Relaxed structures from a DFT study of these cases:
- MoF6 adsorbed on amorphous HfO2 with 6.7 F per nm²
- the reaction MoF6 → MoF5* + F* (with one of the surface's O pulled off it and onto the Mo in the product's settled form) on amorphous HfO2 with 6.7 F per nm²

They can include metastable forms and reference structures, such as a clean host or a free molecule. Learned potentials proposed many of the starting structures, and made any amorphous part.

A slab (F14H6Hf28MoO55), relaxed in r2SCAN+rVV10 with the first 49 atoms held:
104
Lattice="11.0452 0 0 -0.3012 10.8186 0 0 0 30" pbc="T T F"
H 3.936 6.808 6
O 4.146 7.474 6.655
H 0.503 1.544 7.021
H 2.618 3.776 7.006
O 1.034 0.885 7.479
O 1.971 3.436 7.627
H 6.892 8.544 7.691
O 1.544 9.102 7.87
O 9.528 8.735 8.066
Hf 3.057 7.979 8.209
H 4.377 10.627 8.22
O 2.018 6.307 8.3
O 4.565 9.685 8.312
O 6.901 8.256 8.61
Hf -0.088 9.996 8.558
O 10.165 4.413 8.75
Hf 2.333 1.742 8.914
O 4.261 1.958 8.916
Hf 1.026 4.792 8.981
H 6.879 6.044 8.958
O 9.872 0.572 9.287
O 6.962 5.309 9.578
O 7.57 2.533 9.751
Hf 8.725 8.243 9.782
O 1.72 0.124 9.932
Hf 5.617 9.168 10.042
O 1.548 3.061 10.13
Hf 8.717 4.309 10.109
O 3.958 7.954 10.117
Hf 5.618 2.347 10.356
O 9.403 6.454 10.39
O 10.53 9.066 10.431
O 5.564 0.263 10.567
Hf 8.797 1.012 10.78
O 7.66 9.826 10.836
O 0.983 5.385 10.872
O 5.046 4.194 10.951
O 6.887 7.56 10.973
O 9.74 2.813 11.216
Hf 6.206 5.764 11.69
O 1.466 8.172 11.661
Hf 0.732 10.249 11.7
Hf -0.152 6.857 11.828
Hf 0.517 3.438 11.92
O 7.726 4.499 11.956
O 4.279 2.08 12.061
O 6.846 1.814 12.203
Hf 3.387 7.977 12.179
O 5.192 9.052 12.168
O 9.965 0.18 12.194
O 0.968 1.48 12.351
O 4.195 6.138 12.365
O 10.277 5.046 12.576
O 2.784 10.175 12.572
Hf 5.166 0.3 12.689
Hf 7.441 8.746 12.679
O 9.381 8.141 12.814
Hf 4.049 3.952 12.855
O 2.062 4.118 13.163
O 6.857 6.994 13.5
Hf 7.363 3.128 13.623
O 5.821 4.49 13.689
O 0.422 9.85 13.722
O 6.685 10.339 13.685
Hf 10.664 0.999 13.949
O 0.428 6.841 13.938
O -0.078 3.115 14.145
O 3.004 8.044 14.229
O 8.77 1.786 14.429
Hf 10.259 5.118 14.543
O 4.399 0.096 14.562
O 3.746 2.721 14.553
Hf 2.221 10.057 14.738
O 8.344 4.512 14.844
O 6.291 1.948 14.949
Hf 10.267 8.552 14.883
O 9.205 10.253 14.855
O 1.433 1.117 15.002
Hf 1.835 3.247 15.086
O 9.211 6.827 15.159
Hf 7.308 6.2 15.284
Hf 7.657 0.368 15.361
Hf 1.973 6.761 15.384
O 3.255 5.055 15.461
O 0.778 4.992 15.795
F 5.376 6.84 15.907
O 1.044 8.561 15.866
Hf 4.486 1.557 15.994
O 7.116 9.009 16.105
F 6.481 4.847 16.634
F 2.923 10.789 16.632
F 6.048 0.432 16.834
F 2.616 2.541 16.84
F 9.518 8.719 16.939
Hf 4.5 5.3 16.971
F 3.069 6.924 17.123
F 8.612 0.025 17.242
F 4.876 3.244 17.161
F 7.761 6.911 17.205
Mo 7.664 8.93 17.783
F 6.08 8.141 18.311
F 4.136 5.253 18.823
F 7.08 10.129 19.035
F 8.671 8.133 19.105

A slab (F14H6Hf28MoO55), relaxed in r2SCAN+rVV10 with the first 49 atoms held:
104
Lattice="11.0452 0 0 -0.3012 10.8186 0 0 0 30" pbc="T T F"
H 3.936 6.808 6
O 4.146 7.474 6.655
H 0.503 1.544 7.021
H 2.618 3.776 7.006
O 1.034 0.885 7.479
O 1.971 3.436 7.627
H 6.892 8.544 7.691
O 1.544 9.102 7.87
O 9.528 8.735 8.066
Hf 3.057 7.979 8.209
H 4.377 10.627 8.22
O 2.018 6.307 8.3
O 4.565 9.685 8.312
O 6.901 8.256 8.61
Hf -0.088 9.996 8.558
O 10.165 4.413 8.75
Hf 2.333 1.742 8.914
O 4.261 1.958 8.916
Hf 1.026 4.792 8.981
H 6.879 6.044 8.958
O 9.872 0.572 9.287
O 6.962 5.309 9.578
O 7.57 2.533 9.751
Hf 8.725 8.243 9.782
O 1.72 0.124 9.932
Hf 5.617 9.168 10.042
O 1.548 3.061 10.13
Hf 8.717 4.309 10.109
O 3.958 7.954 10.117
Hf 5.618 2.347 10.356
O 9.403 6.454 10.39
O 10.53 9.066 10.431
O 5.564 0.263 10.567
Hf 8.797 1.012 10.78
O 7.66 9.826 10.836
O 0.983 5.385 10.872
O 5.046 4.194 10.951
O 6.887 7.56 10.973
O 9.74 2.813 11.216
Hf 6.206 5.764 11.69
O 1.466 8.172 11.661
Hf 0.732 10.249 11.7
Hf -0.152 6.857 11.828
Hf 0.517 3.438 11.92
O 7.726 4.499 11.956
O 4.279 2.08 12.061
O 6.846 1.814 12.203
Hf 3.387 7.977 12.179
O 5.192 9.052 12.168
O 9.912 0.171 12.286
O 0.95 1.487 12.338
O 4.173 6.143 12.352
O 10.303 5.043 12.606
O 2.742 10.187 12.583
Hf 5.179 0.319 12.675
Hf 4.026 3.965 12.809
O 9.432 8.088 12.795
Hf 7.409 8.737 12.785
O 2.03 4.117 13.182
O 6.846 6.862 13.399
Hf 7.381 3.195 13.594
O 5.777 4.411 13.629
O 0.347 9.898 13.747
O 6.647 10.421 13.694
Hf 10.717 1.073 13.955
O 0.397 6.863 13.956
O -0.07 3.121 14.208
O 2.999 8.077 14.223
O 8.756 1.709 14.332
O 3.76 2.778 14.532
O 4.381 0.177 14.552
Hf 10.304 5.095 14.588
O 8.313 4.709 14.721
Hf 2.201 10.092 14.736
Hf 10.167 8.476 14.802
O 8.038 8.601 14.863
O 1.524 1.184 14.969
O 6.326 1.997 14.99
Hf 1.888 3.292 15.107
Hf 7.517 6.584 15.235
Hf 7.57 0.464 15.394
O 3.351 5.199 15.392
Hf 1.963 6.831 15.407
O 9.514 6.706 15.633
O 9.73 10.577 15.607
O 0.869 5.003 15.816
F 5.549 7.165 15.838
O 1.023 8.603 15.844
Hf 4.484 1.63 15.978
F 3.216 0.014 16.625
F 5.976 0.443 16.831
F 5.128 3.511 16.835
Hf 4.667 5.52 16.81
F 2.784 2.628 16.872
F 6.789 5.472 16.86
F 8.718 1.407 17.009
F 3.202 7.082 17.052
F 7.792 10.008 17.095
F 9.768 8.782 17.239
F -0.014 1.362 17.338
Mo 9.67 10.677 17.488
F 0.104 10.183 18.441
F 4.255 5.336 18.643
F 9.154 0.116 19.098

A slab (F14H6Hf28MoO55), relaxed in r2SCAN+rVV10 with the first 49 atoms held:
104
Lattice="11.0452 0 0 -0.3012 10.8186 0 0 0 30" pbc="T T F"
H 3.936 6.808 6
O 4.146 7.474 6.655
H 0.503 1.544 7.021
H 2.618 3.776 7.006
O 1.034 0.885 7.479
O 1.971 3.436 7.627
H 6.892 8.544 7.691
O 1.544 9.102 7.87
O 9.528 8.735 8.066
Hf 3.057 7.979 8.209
H 4.377 10.627 8.22
O 2.018 6.307 8.3
O 4.565 9.685 8.312
O 6.901 8.256 8.61
Hf -0.088 9.996 8.558
O 10.165 4.413 8.75
Hf 2.333 1.742 8.914
O 4.261 1.958 8.916
Hf 1.026 4.792 8.981
H 6.879 6.044 8.958
O 9.872 0.572 9.287
O 6.962 5.309 9.578
O 7.57 2.533 9.751
Hf 8.725 8.243 9.782
O 1.72 0.124 9.932
Hf 5.617 9.168 10.042
O 1.548 3.061 10.13
Hf 8.717 4.309 10.109
O 3.958 7.954 10.117
Hf 5.618 2.347 10.356
O 9.403 6.454 10.39
O 10.53 9.066 10.431
O 5.564 0.263 10.567
Hf 8.797 1.012 10.78
O 7.66 9.826 10.836
O 0.983 5.385 10.872
O 5.046 4.194 10.951
O 6.887 7.56 10.973
O 9.74 2.813 11.216
Hf 6.206 5.764 11.69
O 1.466 8.172 11.661
Hf 0.732 10.249 11.7
Hf -0.152 6.857 11.828
Hf 0.517 3.438 11.92
O 7.726 4.499 11.956
O 4.279 2.08 12.061
O 6.846 1.814 12.203
Hf 3.387 7.977 12.179
O 5.192 9.052 12.168
O 9.97 0.189 12.254
O 0.97 1.489 12.352
O 4.174 6.143 12.356
O 10.313 5.037 12.628
O 2.765 10.19 12.579
Hf 5.178 0.325 12.654
Hf 4.037 3.959 12.819
O 9.401 8.12 12.821
Hf 7.381 8.712 12.761
O 2.048 4.075 13.191
O 6.833 6.853 13.391
Hf 7.39 3.19 13.599
O 6.71 10.464 13.555
O 5.775 4.405 13.651
O 0.41 9.884 13.73
O 0.399 6.849 13.943
Hf 10.745 1.054 14.011
O 2.985 8.082 14.232
O 8.809 1.784 14.292
O -0.034 3.132 14.271
O 4.438 0.126 14.537
O 3.808 2.727 14.546
Hf 10.303 5.116 14.625
O 8.297 4.768 14.682
Hf 2.232 10.099 14.746
Hf 10.125 8.598 14.775
O 7.874 8.65 14.931
O 1.562 1.163 14.999
O 6.423 1.934 14.993
Hf 1.93 3.288 15.14
Hf 7.797 0.288 15.23
Hf 7.492 6.599 15.238
O 9.519 10.513 15.345
O 3.338 5.153 15.371
Hf 1.921 6.849 15.405
O 9.488 6.807 15.637
O 0.886 5.025 15.846
F 5.489 7.112 15.796
Hf 4.641 1.588 15.922
O 0.962 8.599 15.866
F 3.046 10.817 16.634
F 6.301 0.145 16.675
F 5.234 3.493 16.809
Hf 4.651 5.472 16.78
F 2.893 2.616 16.875
F 9.49 4.078 16.949
F 6.797 5.522 16.901
F 8.597 1.573 17.112
F 3.184 7.033 17.055
F 0.067 2.195 17.172
Mo 9.667 2.709 18.19
F 4.231 5.258 18.616
F 8.133 3.254 18.993
F 10.69 3.768 19.247
F 9.916 1.304 19.322

A slab (F14H6Hf28MoO55), relaxed in r2SCAN+rVV10 with the first 49 atoms held:
104
Lattice="11.0452 0 0 -0.3012 10.8186 0 0 0 30" pbc="T T F"
H 3.936 6.808 6
O 4.146 7.474 6.655
H 0.503 1.544 7.021
H 2.618 3.776 7.006
O 1.034 0.885 7.479
O 1.971 3.436 7.627
H 6.892 8.544 7.691
O 1.544 9.102 7.87
O 9.528 8.735 8.066
Hf 3.057 7.979 8.209
H 4.377 10.627 8.22
O 2.018 6.307 8.3
O 4.565 9.685 8.312
O 6.901 8.256 8.61
Hf -0.088 9.996 8.558
O 10.165 4.413 8.75
Hf 2.333 1.742 8.914
O 4.261 1.958 8.916
Hf 1.026 4.792 8.981
H 6.879 6.044 8.958
O 9.872 0.572 9.287
O 6.962 5.309 9.578
O 7.57 2.533 9.751
Hf 8.725 8.243 9.782
O 1.72 0.124 9.932
Hf 5.617 9.168 10.042
O 1.548 3.061 10.13
Hf 8.717 4.309 10.109
O 3.958 7.954 10.117
Hf 5.618 2.347 10.356
O 9.403 6.454 10.39
O 10.53 9.066 10.431
O 5.564 0.263 10.567
Hf 8.797 1.012 10.78
O 7.66 9.826 10.836
O 0.983 5.385 10.872
O 5.046 4.194 10.951
O 6.887 7.56 10.973
O 9.74 2.813 11.216
Hf 6.206 5.764 11.69
O 1.466 8.172 11.661
Hf 0.732 10.249 11.7
Hf -0.152 6.857 11.828
Hf 0.517 3.438 11.92
O 7.726 4.499 11.956
O 4.279 2.08 12.061
O 6.846 1.814 12.203
Hf 3.387 7.977 12.179
O 5.192 9.052 12.168
O 9.973 0.188 12.252
O 0.972 1.489 12.351
O 4.174 6.142 12.356
O 10.311 5.037 12.626
O 2.766 10.189 12.58
Hf 5.179 0.326 12.653
Hf 4.036 3.958 12.82
O 9.401 8.12 12.821
Hf 7.381 8.711 12.76
O 2.047 4.076 13.194
O 6.835 6.851 13.39
Hf 7.39 3.191 13.599
O 6.711 10.464 13.555
O 5.775 4.405 13.651
O 0.411 9.883 13.73
O 0.399 6.849 13.941
Hf 10.745 1.054 14.008
O 2.984 8.081 14.232
O 8.808 1.784 14.289
O -0.035 3.133 14.266
O 4.44 0.126 14.538
O 3.806 2.728 14.547
Hf 10.303 5.118 14.621
O 8.299 4.764 14.687
Hf 2.233 10.099 14.745
Hf 10.125 8.599 14.775
O 7.873 8.649 14.932
O 1.563 1.161 14.998
O 6.423 1.934 14.993
Hf 1.926 3.286 15.144
Hf 7.797 0.288 15.229
Hf 7.492 6.598 15.239
O 9.519 10.513 15.345
O 3.333 5.152 15.376
Hf 1.919 6.849 15.405
O 9.488 6.807 15.635
O 0.88 5.025 15.847
F 5.486 7.111 15.791
Hf 4.642 1.589 15.922
O 0.96 8.599 15.866
F 3.047 10.817 16.633
F 6.309 0.149 16.68
F 5.236 3.497 16.807
Hf 4.65 5.475 16.78
F 2.898 2.614 16.877
F 6.796 5.528 16.904
F 9.466 4.1 16.994
F 8.619 1.593 17.105
F 0.099 2.264 17.119
F 3.183 7.035 17.055
Mo 9.705 2.706 18.187
F 4.236 5.264 18.618
F 8.198 3.211 19.067
F 10.007 1.26 19.25
F 10.742 3.74 19.256

A slab (F14H6Hf28MoO55), relaxed in r2SCAN+rVV10 with the first 49 atoms held:
104
Lattice="11.0452 0 0 -0.3012 10.8186 0 0 0 30" pbc="T T F"
H 3.936 6.808 6
O 4.146 7.474 6.655
H 0.503 1.544 7.021
H 2.618 3.776 7.006
O 1.034 0.885 7.479
O 1.971 3.436 7.627
H 6.892 8.544 7.691
O 1.544 9.102 7.87
O 9.528 8.735 8.066
Hf 3.057 7.979 8.209
H 4.377 10.627 8.22
O 2.018 6.307 8.3
O 4.565 9.685 8.312
O 6.901 8.256 8.61
Hf -0.088 9.996 8.558
O 10.165 4.413 8.75
Hf 2.333 1.742 8.914
O 4.261 1.958 8.916
Hf 1.026 4.792 8.981
H 6.879 6.044 8.958
O 9.872 0.572 9.287
O 6.962 5.309 9.578
O 7.57 2.533 9.751
Hf 8.725 8.243 9.782
O 1.72 0.124 9.932
Hf 5.617 9.168 10.042
O 1.548 3.061 10.13
Hf 8.717 4.309 10.109
O 3.958 7.954 10.117
Hf 5.618 2.347 10.356
O 9.403 6.454 10.39
O 10.53 9.066 10.431
O 5.564 0.263 10.567
Hf 8.797 1.012 10.78
O 7.66 9.826 10.836
O 0.983 5.385 10.872
O 5.046 4.194 10.951
O 6.887 7.56 10.973
O 9.74 2.813 11.216
Hf 6.206 5.764 11.69
O 1.466 8.172 11.661
Hf 0.732 10.249 11.7
Hf -0.152 6.857 11.828
Hf 0.517 3.438 11.92
O 7.726 4.499 11.956
O 4.279 2.08 12.061
O 6.846 1.814 12.203
Hf 3.387 7.977 12.179
O 5.192 9.052 12.168
O 9.939 0.188 12.27
O 0.971 1.497 12.346
O 4.166 6.145 12.362
Hf 5.166 0.321 12.643
O 10.278 5.042 12.6
O 2.778 10.194 12.574
Hf 7.397 8.715 12.736
Hf 4.012 3.946 12.808
O 9.424 8.113 12.826
O 2.042 4.072 13.244
O 6.859 6.864 13.364
O 6.711 10.469 13.514
Hf 7.366 3.188 13.593
O 5.747 4.403 13.642
O 0.411 9.904 13.718
Hf 10.738 1.075 13.993
O 0.439 6.801 13.992
O 8.812 1.805 14.301
O -0.022 3.161 14.263
O 2.96 8.099 14.26
O 4.468 0.139 14.537
O 3.821 2.731 14.564
O 8.248 4.815 14.625
Hf 10.225 5.088 14.577
Hf 2.247 10.124 14.739
Hf 10.131 8.629 14.773
O 7.87 8.689 14.914
O 1.571 1.163 15.003
O 6.45 1.931 14.989
Hf 7.804 0.262 15.173
Hf 1.952 3.198 15.21
Hf 7.494 6.638 15.23
O 9.519 10.538 15.344
Hf 1.91 6.974 15.531
O 3.155 5.123 15.606
O 9.497 6.831 15.606
F 5.448 7.026 15.59
Hf 4.698 1.579 15.939
O 0.948 8.717 15.862
O 0.769 5.082 15.971
F 3.091 10.761 16.611
F 6.418 0.178 16.704
F 5.305 3.575 16.747
F 9.672 4.268 16.709
Hf 4.67 5.521 16.803
F 3.089 2.497 16.91
F 6.822 5.687 16.945
F 0.687 3.004 17.012
F 3.396 7.237 16.98
F 0.928 6.626 17.671
Mo 0.164 4.821 17.768
F 9.94 5.887 18.532
F 1.776 4.575 18.574
F 4.399 5.442 18.665
F 10.596 3.63 19.019

A slab (F14H6Hf28MoO55), relaxed in r2SCAN+rVV10 with the first 49 atoms held:
104
Lattice="11.0452 0 0 -0.3012 10.8186 0 0 0 30" pbc="T T F"
H 3.936 6.808 6
O 4.146 7.474 6.655
H 0.503 1.544 7.021
H 2.618 3.776 7.006
O 1.034 0.885 7.479
O 1.971 3.436 7.627
H 6.892 8.544 7.691
O 1.544 9.102 7.87
O 9.528 8.735 8.066
Hf 3.057 7.979 8.209
H 4.377 10.627 8.22
O 2.018 6.307 8.3
O 4.565 9.685 8.312
O 6.901 8.256 8.61
Hf -0.088 9.996 8.558
O 10.165 4.413 8.75
Hf 2.333 1.742 8.914
O 4.261 1.958 8.916
Hf 1.026 4.792 8.981
H 6.879 6.044 8.958
O 9.872 0.572 9.287
O 6.962 5.309 9.578
O 7.57 2.533 9.751
Hf 8.725 8.243 9.782
O 1.72 0.124 9.932
Hf 5.617 9.168 10.042
O 1.548 3.061 10.13
Hf 8.717 4.309 10.109
O 3.958 7.954 10.117
Hf 5.618 2.347 10.356
O 9.403 6.454 10.39
O 10.53 9.066 10.431
O 5.564 0.263 10.567
Hf 8.797 1.012 10.78
O 7.66 9.826 10.836
O 0.983 5.385 10.872
O 5.046 4.194 10.951
O 6.887 7.56 10.973
O 9.74 2.813 11.216
Hf 6.206 5.764 11.69
O 1.466 8.172 11.661
Hf 0.732 10.249 11.7
Hf -0.152 6.857 11.828
Hf 0.517 3.438 11.92
O 7.726 4.499 11.956
O 4.279 2.08 12.061
O 6.846 1.814 12.203
Hf 3.387 7.977 12.179
O 5.192 9.052 12.168
O 9.929 0.18 12.223
O 0.952 1.47 12.348
O 4.19 6.132 12.376
O 10.288 5.047 12.579
O 2.783 10.179 12.556
Hf 5.127 0.291 12.69
Hf 7.458 8.772 12.662
O 9.373 8.139 12.83
Hf 4.058 3.962 12.862
O 2.076 4.134 13.177
O 6.856 6.988 13.369
Hf 7.374 3.102 13.625
O 5.861 4.528 13.715
O 0.404 9.855 13.741
O 6.657 10.292 13.77
Hf 10.675 0.992 13.971
O 0.405 6.851 13.971
O -0.06 3.114 14.153
O 2.977 8.059 14.22
O 4.353 0.169 14.549
O 8.776 1.768 14.461
O 3.761 2.781 14.56
Hf 10.259 5.114 14.552
O 8.358 4.458 14.811
Hf 2.2 10.074 14.762
Hf 10.242 8.513 14.943
O 9.2 10.246 14.937
O 1.445 1.137 15.013
O 6.308 1.968 14.968
Hf 1.857 3.29 15.122
Hf 7.217 6.127 15.088
O 9.137 6.766 15.176
Hf 7.659 0.366 15.382
Hf 1.996 6.774 15.419
F 5.268 6.717 15.522
O 3.239 5.082 15.623
O 0.768 5.005 15.81
O 1.036 8.569 15.888
Hf 4.486 1.609 16.01
O 7.183 8.277 16.069
F 2.931 10.797 16.636
F 6.597 5.04 16.723
F 5.988 0.389 16.769
F 2.671 2.52 16.852
F 9.517 8.521 16.945
F 4.952 3.363 17.079
Hf 4.572 5.463 17.078
F 3.168 7.105 17.095
F 7.93 10.374 17.232
Mo 7.54 8.37 17.78
F 5.931 7.081 18.006
F 8.26 6.705 18.057
F 6.207 9.309 18.579
F 3.904 5.177 18.821
F 8.6 8.938 19.181

A slab (F14H6Hf28MoO55), relaxed in r2SCAN+rVV10 with the first 49 atoms held:
104
Lattice="11.0452 0 0 -0.3012 10.8186 0 0 0 30" pbc="T T F"
H 3.936 6.808 6
O 4.146 7.474 6.655
H 0.503 1.544 7.021
H 2.618 3.776 7.006
O 1.034 0.885 7.479
O 1.971 3.436 7.627
H 6.892 8.544 7.691
O 1.544 9.102 7.87
O 9.528 8.735 8.066
Hf 3.057 7.979 8.209
H 4.377 10.627 8.22
O 2.018 6.307 8.3
O 4.565 9.685 8.312
O 6.901 8.256 8.61
Hf -0.088 9.996 8.558
O 10.165 4.413 8.75
Hf 2.333 1.742 8.914
O 4.261 1.958 8.916
Hf 1.026 4.792 8.981
H 6.879 6.044 8.958
O 9.872 0.572 9.287
O 6.962 5.309 9.578
O 7.57 2.533 9.751
Hf 8.725 8.243 9.782
O 1.72 0.124 9.932
Hf 5.617 9.168 10.042
O 1.548 3.061 10.13
Hf 8.717 4.309 10.109
O 3.958 7.954 10.117
Hf 5.618 2.347 10.356
O 9.403 6.454 10.39
O 10.53 9.066 10.431
O 5.564 0.263 10.567
Hf 8.797 1.012 10.78
O 7.66 9.826 10.836
O 0.983 5.385 10.872
O 5.046 4.194 10.951
O 6.887 7.56 10.973
O 9.74 2.813 11.216
Hf 6.206 5.764 11.69
O 1.466 8.172 11.661
Hf 0.732 10.249 11.7
Hf -0.152 6.857 11.828
Hf 0.517 3.438 11.92
O 7.726 4.499 11.956
O 4.279 2.08 12.061
O 6.846 1.814 12.203
Hf 3.387 7.977 12.179
O 5.192 9.052 12.168
O 9.963 0.159 12.201
O 0.957 1.477 12.348
O 4.196 6.138 12.365
O 10.278 5.047 12.582
O 2.783 10.169 12.582
Hf 5.21 0.298 12.708
Hf 7.433 8.779 12.687
O 9.387 8.155 12.837
Hf 4.059 3.953 12.865
O 2.072 4.112 13.155
O 6.854 7.018 13.5
Hf 7.372 3.124 13.603
O 5.843 4.541 13.703
O 0.421 9.847 13.717
O 6.702 10.305 13.761
O 0.426 6.837 13.937
Hf 10.663 0.99 13.953
O -0.066 3.116 14.154
O 3.011 8.041 14.23
O 8.771 1.773 14.265
O 4.395 0.126 14.559
O 3.764 2.747 14.566
Hf 10.265 5.113 14.551
Hf 2.227 10.072 14.728
O 8.37 4.47 14.843
Hf 10.274 8.543 14.842
O 1.459 1.118 14.983
O 6.301 1.994 14.969
O 9.248 10.252 14.992
Hf 1.839 3.249 15.085
Hf 7.276 6.118 15.221
O 9.173 6.826 15.176
Hf 1.974 6.767 15.382
Hf 7.72 0.51 15.481
O 3.247 5.06 15.459
O 0.778 4.999 15.803
F 5.37 6.83 15.905
O 1.037 8.557 15.857
Hf 4.49 1.565 16.006
F 6.447 4.782 16.583
F 7.318 9.376 16.578
F 2.929 10.784 16.632
F 2.596 2.534 16.841
F 6.016 0.466 16.868
F 8.689 1.193 17.006
Hf 4.499 5.29 16.967
F 3.053 6.909 17.136
F 7.589 6.922 17.137
F 9.651 8.584 17.084
F 4.823 3.245 17.226
Mo 8.098 8.656 18.231
F 4.269 5.368 18.845
F 6.396 8.44 18.847
O 8.461 10.088 18.966
F 8.897 7.482 19.365
